Trigonal Rh4CuAl3 from first principles

The starting structure is a guess, made by putting other elements into another crystal's structure, and relaxing or resizing it with learned potentials.

How was it computed?
We optimised the atoms and lattice with plane-wave r2SCAN in VASP, keeping the symmetry. For comparison we relaxed it with the machine-learned potential PET-MAD-S 1.6.

Computing times, on virtual CPUs of a shared Intel Xeon server
Method | k-points | One run
r2SCAN (VASP) | 11×11×11 | not given
r2SCAN (GPAW) | 11×11×11 | 13 min on 8 CPUs
PET-MAD-S 1.6 | n/a | under 1 s on 1 CPU
PBEsol+DMFT (w2dynamics) | 10×10×10 | not given
One run is the wall time to compute the 8-atom cell from scratch, at fixed geometry with those k-points, plus any analysis of its bands, orbitals and charges, which differs between methods. DMFT's k-points and times are for primitive cells, which can have fewer atoms, and one run covers its bands and all the iterations of its loop.

The density of states is a broadened average over interpolated bands, and can be 20% or more from the value at the Fermi level itself. The k-mesh alone can make changes of about 3% in the density of states, so its trend here is hardly resolved.

Where are the atoms?
The crystal is trigonal, R-3m (No. 166, hexagonal axes), with a = 4.193 Å, c = 20.587 Å. Its sites are Al 3b (0, 0, 1/2), 6c (0, 0, 0.2526); Cu 3a (0, 0, 0); Rh 6c (0, 0, 0.1265), 6c (0, 0, 0.3770).

What is known of its stability?
At 0 K, PET-MAD-S 1.6 finds no imaginary vibration in a supercell of 32 atoms.

What does the calculation predict?
Formation energy (eV/atom): r2SCAN gives −0.925, PET-MAD-S 1.6 gives −0.914
Volume per atom (Å³): r2SCAN gives 13.06, PET-MAD-S 1.6 gives 13.13
Bulk modulus (GPa): PET-MAD-S 1.6 gives 188
Density of states at E_F (states/eV per atom): r2SCAN gives 0.35

It has no band gap in r2SCAN, and the states at the Fermi level are mainly Rh d. Dynamical mean-field theory (PBEsol+DMFT in w2dynamics; U = 4.5 eV and J = 0.67 eV on Rh d) describes the paramagnet at 600 K. Such results depend on U and J. The paramagnet is a Fermi liquid. It has a mass enhancement of 1.1 and no large unscreened d moment.